Relaxed structures: Cmcm YGe(010) on Pm-3m Ca3BiN(110)

6 cells of YGe(010) on 3 of Ca3BiN(110), with [100] along [1-11]; the film is strained by +1.0% and −1.2% in the plane and +0.2% along its normal. The learned potential PET-MAD placed the film on the substrate, for up to three pairs of terminations. DFT then relaxed up to 6 Å on each side of the interface, with the rest of the substrate held and the rest of the film rigid, and the same atoms of each slab alone.

The interface (21 Bi, 63 Ca, 36 Ge, 21 N and 36 Y atoms), relaxed in r2SCAN+rVV10:
177
Lattice="4.8769 6.897 0 -9.7538 6.897 0 0 0 53.76" pbc="T T F"
Ca -7.319 5.337 7.443
Ca -2.442 5.337 7.443
Ca 2.435 5.337 7.443
Ca 0.001 3.282 8.761
N -2.442 3.603 8.801
N 2.434 3.603 8.801
Bi -4.879 6.813 8.795
Bi -0.002 6.813 8.795
Ca -4.876 10.179 8.761
Ca 0.001 10.179 8.761
N -2.442 10.5 8.801
Bi -4.879 13.71 8.795
Ca -7.314 8.52 10.325
Ca -2.437 8.52 10.325
Ca 2.44 8.52 10.325
Ca -2.437 5.089 10.633
Ca 2.439 5.089 10.633
Ca -2.437 11.986 10.633
Ca 0.001 0.014 12.216
Bi -0.003 3.398 12.231
N -7.317 6.902 12.233
Ca -4.876 6.911 12.216
N -2.44 6.902 12.233
Ca 0.001 6.911 12.216
N 2.436 6.902 12.233
Bi -4.88 10.295 12.231
Bi -0.003 10.295 12.231
Ca -2.438 1.724 13.924
Ca -7.315 5.173 13.924
Ca -2.438 5.173 13.924
Ca 2.438 5.173 13.924
Ca -7.315 8.621 13.924
Ca -2.439 8.621 13.924
Bi 0 0 15.648
Ca -4.877 3.449 15.648
N -2.439 3.449 15.648
Ca 0 3.449 15.648
N 2.438 3.448 15.648
Bi -4.877 6.897 15.648
Bi 0 6.897 15.648
Ca -4.877 10.345 15.648
N -2.439 10.345 15.648
Ca -2.438 1.724 17.372
Ca -7.315 5.173 17.372
Ca -2.438 5.173 17.372
Ca 2.438 5.173 17.372
Ca -7.315 8.621 17.372
Ca -2.439 8.621 17.372
Ca 0 0 19.096
Bi -4.877 3.449 19.096
Bi 0 3.449 19.096
N -7.315 6.897 19.096
Ca -4.877 6.897 19.096
N -2.439 6.897 19.096
Ca 0 6.897 19.096
N 2.438 6.897 19.096
Bi -4.877 10.345 19.096
Ca -2.438 1.724 20.821
Ca -7.315 5.173 20.821
Ca -2.438 5.173 20.821
Ca 2.438 5.173 20.821
Ca -7.315 8.621 20.821
Ca -2.439 8.621 20.821
Bi 0 0 22.545
Ca -4.877 3.449 22.545
N -2.439 3.449 22.545
Ca 0 3.449 22.545
N 2.438 3.448 22.545
Bi -4.877 6.897 22.545
Bi 0 6.897 22.545
Ca -4.877 10.345 22.545
N -2.439 10.345 22.545
Ca -2.438 1.724 24.269
Ca -7.315 5.173 24.269
Ca -2.438 5.173 24.269
Ca 2.438 5.173 24.269
Ca -7.315 8.621 24.269
Ca -2.439 8.621 24.269
Ca -4.872 6.886 25.928
Ca -0.021 0.024 26.003
N -7.298 6.889 25.952
N -2.454 6.862 25.98
Ca 0.018 6.948 26.006
Bi -4.925 10.334 26.036
Bi 0.029 10.292 26.008
Bi 0.014 3.443 26.062
N 2.44 6.887 26.065
Ca -2.482 5.163 27.507
Ca -7.263 8.463 27.629
Ca -2.355 11.926 27.573
Ca 2.412 5.195 27.67
Ca -2.532 8.533 27.859
Ca -2.397 1.796 28.02
Bi -0.171 6.697 29.328
Bi -9.509 7.13 29.271
N -2.549 10.387 29.334
Bi -4.982 6.892 29.368
Ca -4.928 10.28 29.544
Ca -0.256 9.844 30.005
Ca 0.359 3.453 30.144
N -2.622 3.14 30.16
N 2.665 4.106 30.272
Ca -2.678 5.385 30.62
Ca 2.594 6.389 30.638
Ca -2.596 12.173 30.645
Y -2.528 2.782 32.424
Y -6.692 10.782 32.503
Y -3.335 8.616 32.681
Y -0.095 6.39 32.84
Y -9.055 7.475 32.792
Y -5.649 5.229 33.059
Ge 0.25 3.451 33.249
Ge -0.492 9.245 33.187
Ge -6.2 8.037 33.272
Ge -3.783 11.456 33.266
Ge -2.864 5.746 33.45
Ge 2.765 6.865 33.424
Ge -7.793 9.166 35.12
Ge -1.272 4.587 35.176
Ge -4.523 6.918 35.246
Ge 1.158 8.019 35.157
Ge -2.093 10.342 35.172
Ge -5.351 12.619 35.156
Y -0.899 1.717 35.699
Y -4.093 3.978 35.725
Y 1.566 5.131 35.703
Y -7.4 6.317 35.739
Y -1.692 7.5 35.722
Y -4.943 9.765 35.693
Y -1.274 4.578 38.111
Y -4.525 6.877 38.111
Y 1.165 8.026 38.111
Y -7.776 9.176 38.111
Y -2.087 10.325 38.111
Y -5.338 12.624 38.111
Ge -0.867 1.704 38.687
Ge -4.119 4.003 38.687
Ge 1.571 5.152 38.687
Ge -7.37 6.302 38.687
Ge -1.68 7.451 38.687
Ge -4.931 9.75 38.687
Ge -2.493 2.853 40.5
Ge -5.744 5.152 40.5
Ge -0.055 6.302 40.5
Ge -8.996 7.451 40.5
Ge -3.306 8.601 40.5
Ge -6.557 10.9 40.5
Y 0.352 3.428 41.077
Y -2.899 5.727 41.077
Y 2.79 6.877 41.077
Y -6.151 8.026 41.077
Y -0.461 9.176 41.077
Y -3.712 11.475 41.077
Y -2.494 2.854 43.456
Y -5.745 5.153 43.456
Y -0.056 6.302 43.456
Y -8.997 7.452 43.456
Y -3.307 8.601 43.456
Y -6.558 10.9 43.456
Ge 0.35 3.429 44.038
Ge -2.902 5.728 44.038
Ge 2.788 6.878 44.038
Ge -6.153 8.027 44.038
Ge -0.463 9.177 44.038
Ge -3.714 11.476 44.038
Ge -1.274 4.582 45.899
Ge -4.525 6.881 45.899
Ge 1.165 8.03 45.899
Ge -7.776 9.18 45.899
Ge -2.087 10.329 45.899
Ge -5.338 12.628 45.899
Y -0.87 1.709 46.34
Y -4.121 4.008 46.34
Y 1.569 5.158 46.34
Y -7.372 6.307 46.34
Y -1.683 7.457 46.34
Y -4.934 9.756 46.34

The strained slab of Cmcm YGe(010) alone (36 Ge and 36 Y atoms), relaxed in r2SCAN+rVV10:
72
Lattice="4.8769 6.897 0 -9.7538 6.897 0 0 0 26.88" pbc="T T F"
Y -2.483 2.847 6.696
Y -5.735 5.146 6.696
Y -0.045 6.295 6.696
Y -8.986 7.445 6.696
Y -3.296 8.594 6.696
Y -6.547 10.893 6.696
Ge 0.361 3.422 7.104
Ge -2.89 5.721 7.104
Ge 2.8 6.87 7.104
Ge -6.141 8.02 7.104
Ge -0.451 9.169 7.104
Ge -3.703 11.468 7.104
Ge -1.264 4.571 9.005
Ge -4.515 6.87 9.005
Ge 1.174 8.019 9.005
Ge -7.767 9.168 9.005
Ge -2.077 10.318 9.005
Ge -5.328 12.617 9.005
Y -0.858 1.697 9.558
Y -4.109 3.996 9.558
Y 1.581 5.145 9.558
Y -7.36 6.295 9.558
Y -1.671 7.444 9.558
Y -4.922 9.743 9.558
Y -1.264 4.57 11.957
Y -4.515 6.869 11.957
Y 1.175 8.018 11.957
Y -7.766 9.168 11.957
Y -2.077 10.317 11.957
Y -5.328 12.616 11.957
Ge -0.857 1.696 12.533
Ge -4.109 3.995 12.533
Ge 1.581 5.144 12.533
Ge -7.36 6.294 12.533
Ge -1.67 7.443 12.533
Ge -4.922 9.742 12.533
Ge -2.483 2.845 14.346
Ge -5.734 5.144 14.346
Ge -0.045 6.294 14.346
Ge -8.986 7.443 14.346
Ge -3.296 8.593 14.346
Ge -6.547 10.892 14.346
Y 0.362 3.42 14.922
Y -2.889 5.719 14.922
Y 2.8 6.869 14.922
Y -6.141 8.018 14.922
Y -0.451 9.168 14.922
Y -3.702 11.467 14.922
Y -2.484 2.846 17.302
Y -5.736 5.145 17.302
Y -0.046 6.294 17.302
Y -8.987 7.444 17.302
Y -3.297 8.593 17.302
Y -6.548 10.892 17.302
Ge 0.36 3.421 17.884
Ge -2.892 5.72 17.884
Ge 2.798 6.87 17.884
Ge -6.143 8.019 17.884
Ge -0.453 9.169 17.884
Ge -3.704 11.468 17.884
Ge -1.264 4.574 19.744
Ge -4.515 6.873 19.744
Ge 1.175 8.022 19.744
Ge -7.766 9.172 19.744
Ge -2.077 10.321 19.744
Ge -5.328 12.62 19.744
Y -0.86 1.701 20.186
Y -4.111 4 20.186
Y 1.579 5.15 20.186
Y -7.362 6.299 20.186
Y -1.673 7.449 20.186
Y -4.924 9.748 20.186

The interface (21 Bi, 63 Ca, 36 Ge, 21 N and 36 Y atoms), relaxed in r2SCAN+rVV10:
177
Lattice="4.8769 6.897 0 -9.7538 6.897 0 0 0 53.76" pbc="T T F"
Ca -7.319 5.337 7.01
Ca -2.442 5.337 7.01
Ca 2.435 5.337 7.01
Ca 0.001 3.282 8.329
Ca -4.876 10.179 8.329
Ca 0.001 10.179 8.329
N -2.442 3.603 8.368
N 2.434 3.603 8.368
Bi -4.879 6.813 8.362
Bi -0.002 6.813 8.362
N -2.442 10.5 8.368
Bi -4.879 13.71 8.362
Ca -7.314 8.52 9.892
Ca -2.437 8.52 9.892
Ca 2.44 8.52 9.892
Ca -2.437 5.089 10.2
Ca 2.439 5.089 10.2
Ca -2.437 11.986 10.2
Ca 0.001 0.014 11.783
Bi -0.003 3.398 11.798
N -7.317 6.902 11.8
Ca -4.876 6.911 11.783
N -2.44 6.902 11.8
Ca 0.001 6.911 11.783
N 2.436 6.902 11.8
Bi -4.88 10.295 11.798
Bi -0.003 10.295 11.798
Ca -2.438 1.724 13.491
Ca -7.315 5.173 13.491
Ca -2.438 5.173 13.491
Ca 2.438 5.173 13.491
Ca -7.315 8.621 13.491
Ca -2.439 8.621 13.491
Bi 0 0 15.215
Ca -4.877 3.449 15.215
N -2.439 3.449 15.215
Ca 0 3.449 15.215
N 2.438 3.448 15.215
Bi -4.877 6.897 15.215
Bi 0 6.897 15.215
Ca -4.877 10.345 15.215
N -2.439 10.345 15.215
Ca -2.438 1.724 16.939
Ca -7.315 5.173 16.939
Ca -2.438 5.173 16.939
Ca 2.438 5.173 16.939
Ca -7.315 8.621 16.939
Ca -2.439 8.621 16.939
Ca 0 0 18.663
Bi -4.877 3.449 18.663
Bi 0 3.449 18.663
N -7.315 6.897 18.663
Ca -4.877 6.897 18.663
N -2.439 6.897 18.663
Ca 0 6.897 18.663
N 2.438 6.897 18.663
Bi -4.877 10.345 18.663
Ca -2.438 1.724 20.388
Ca -7.315 5.173 20.388
Ca -2.438 5.173 20.388
Ca 2.438 5.173 20.388
Ca -7.315 8.621 20.388
Ca -2.439 8.621 20.388
Bi 0 0 22.112
Ca -4.877 3.449 22.112
N -2.439 3.449 22.112
Ca 0 3.449 22.112
N 2.438 3.448 22.112
Bi -4.877 6.897 22.112
Bi 0 6.897 22.112
Ca -4.877 10.345 22.112
N -2.439 10.345 22.112
Ca -2.438 1.724 23.836
Ca -7.315 5.173 23.836
Ca -2.438 5.173 23.836
Ca 2.438 5.173 23.836
Ca -7.315 8.621 23.836
Ca -2.439 8.621 23.836
Bi 0.002 3.435 25.528
N -7.323 6.882 25.51
N -2.437 6.886 25.53
N 2.442 6.903 25.523
Bi -4.883 10.305 25.516
Bi -0.004 10.306 25.528
Ca 0.002 0.033 25.557
Ca -4.889 6.904 25.56
Ca 0.006 6.923 25.586
Ca -2.459 5.054 27.14
Ca 2.474 5.089 27.147
Ca -2.474 11.928 27.149
Ca -7.347 8.567 27.429
Ca -2.45 8.537 27.468
Ca 2.459 8.589 27.477
N 2.458 3.593 28.897
Bi -4.947 6.763 28.868
Bi -9.733 6.907 28.92
N -2.419 3.629 28.98
Bi 0.051 6.897 28.973
N -2.523 10.398 28.955
Ca 0.005 3.344 29.293
Ca -4.951 10.025 29.328
Ca 0.021 10.146 29.382
Ca -7.389 5.344 30.233
Ca -2.464 5.552 30.23
Ca 2.461 5.407 30.291
Ge 0.747 4.191 32.642
Y 0.321 7.113 32.669
Y -8.619 8.194 32.713
Ge -5.758 8.88 32.716
Ge -0.065 10.047 32.656
Ge 3.16 7.571 32.763
Y -2.891 9.376 32.921
Ge -2.463 6.482 32.959
Ge -3.289 12.243 32.975
Y -2.086 3.554 33.099
Y -5.283 6.001 33.055
Y -6.114 11.668 33.335
Y 0.735 4.21 35.573
Y 3.195 7.659 35.627
Y -5.749 8.789 35.612
Y -0.067 9.94 35.568
Y -2.472 6.52 35.708
Y -3.294 12.269 35.722
Ge -2.089 3.623 36.233
Ge -5.328 5.926 36.239
Ge 0.361 7.084 36.243
Ge -8.6 8.251 36.229
Ge -2.896 9.381 36.224
Ge -6.17 11.676 36.285
Ge -0.462 2.485 38.04
Ge -3.713 4.784 38.04
Ge 1.976 5.934 38.04
Ge -6.965 7.083 38.04
Ge -1.275 8.232 38.04
Ge -4.526 10.531 38.04
Y -0.869 5.359 38.617
Y -4.12 7.658 38.617
Y 1.57 8.807 38.617
Y -7.371 9.957 38.617
Y -1.681 11.106 38.617
Y -4.933 13.405 38.617
Y -0.462 2.485 41.006
Y -3.713 4.784 41.006
Y 1.976 5.934 41.006
Y -6.965 7.083 41.006
Y -1.275 8.232 41.006
Y -4.526 10.531 41.006
Ge -0.869 5.359 41.582
Ge -4.12 7.658 41.582
Ge 1.57 8.807 41.582
Ge -7.371 9.957 41.582
Ge -1.681 11.106 41.582
Ge -4.933 13.405 41.582
Ge 0.757 4.213 43.351
Ge -2.495 6.512 43.351
Ge 3.195 7.662 43.351
Ge -5.746 8.811 43.351
Ge -0.056 9.961 43.351
Ge -3.307 12.26 43.351
Y -2.089 3.636 43.979
Y -5.34 5.935 43.979
Y 0.35 7.084 43.979
Y -8.591 8.234 43.979
Y -2.902 9.383 43.979
Y -6.153 11.682 43.979
Y 0.752 4.213 46.574
Y -2.499 6.512 46.574
Y 3.191 7.662 46.574
Y -5.75 8.811 46.574
Y -0.061 9.96 46.574
Y -3.312 12.259 46.574
Ge -2.092 3.64 46.795
Ge -5.343 5.939 46.795
Ge 0.346 7.089 46.795
Ge -8.595 8.238 46.795
Ge -2.905 9.388 46.795
Ge -6.156 11.687 46.795

The strained slab of Cmcm YGe(010) alone (36 Ge and 36 Y atoms), relaxed in r2SCAN+rVV10:
72
Lattice="4.8769 6.897 0 -9.7538 6.897 0 0 0 28" pbc="T T F"
Ge 0.747 4.219 7.012
Ge -2.504 6.518 7.012
Ge 3.186 7.667 7.013
Ge -5.755 8.818 7.013
Ge -0.065 9.967 7.013
Ge -3.316 12.265 7.012
Y -2.099 3.642 7.231
Y -5.349 5.941 7.23
Y 0.341 7.092 7.231
Y -8.601 8.24 7.231
Y -2.91 9.39 7.231
Y -6.16 11.689 7.231
Y 0.75 4.214 9.832
Y -2.5 6.513 9.831
Y 3.189 7.663 9.832
Y -5.752 8.813 9.831
Y -0.062 9.962 9.832
Y -3.314 12.262 9.831
Ge -2.095 3.642 10.463
Ge -5.347 5.941 10.463
Ge 0.343 7.09 10.463
Ge -8.598 8.239 10.463
Ge -2.908 9.389 10.463
Ge -6.159 11.688 10.462
Ge -0.469 2.489 12.233
Ge -3.72 4.788 12.233
Ge 1.97 5.937 12.233
Ge -6.971 7.087 12.233
Ge -1.281 8.236 12.233
Ge -4.533 10.535 12.233
Y -0.875 5.362 12.809
Y -4.126 7.662 12.809
Y 1.564 8.811 12.809
Y -7.378 9.96 12.809
Y -1.688 11.11 12.809
Y -4.939 13.409 12.809
Y -0.469 2.489 15.199
Y -3.72 4.788 15.199
Y 1.97 5.937 15.199
Y -6.971 7.087 15.199
Y -1.281 8.236 15.199
Y -4.533 10.535 15.199
Ge -0.875 5.362 15.775
Ge -4.126 7.662 15.775
Ge 1.564 8.811 15.775
Ge -7.378 9.96 15.775
Ge -1.688 11.11 15.775
Ge -4.939 13.409 15.775
Ge 0.75 4.217 17.544
Ge -2.501 6.516 17.544
Ge 3.189 7.666 17.544
Ge -5.752 8.815 17.544
Ge -0.063 9.965 17.544
Ge -3.314 12.264 17.544
Y -2.095 3.639 18.171
Y -5.346 5.938 18.171
Y 0.343 7.088 18.171
Y -8.598 8.238 18.171
Y -2.908 9.387 18.171
Y -6.159 11.686 18.171
Y 0.746 4.217 20.766
Y -2.506 6.516 20.766
Y 3.184 7.665 20.766
Y -5.757 8.815 20.766
Y -0.067 9.964 20.766
Y -3.318 12.263 20.766
Ge -2.099 3.644 20.988
Ge -5.35 5.943 20.988
Ge 0.34 7.092 20.988
Ge -8.601 8.242 20.988
Ge -2.911 9.391 20.988
Ge -6.163 11.69 20.988
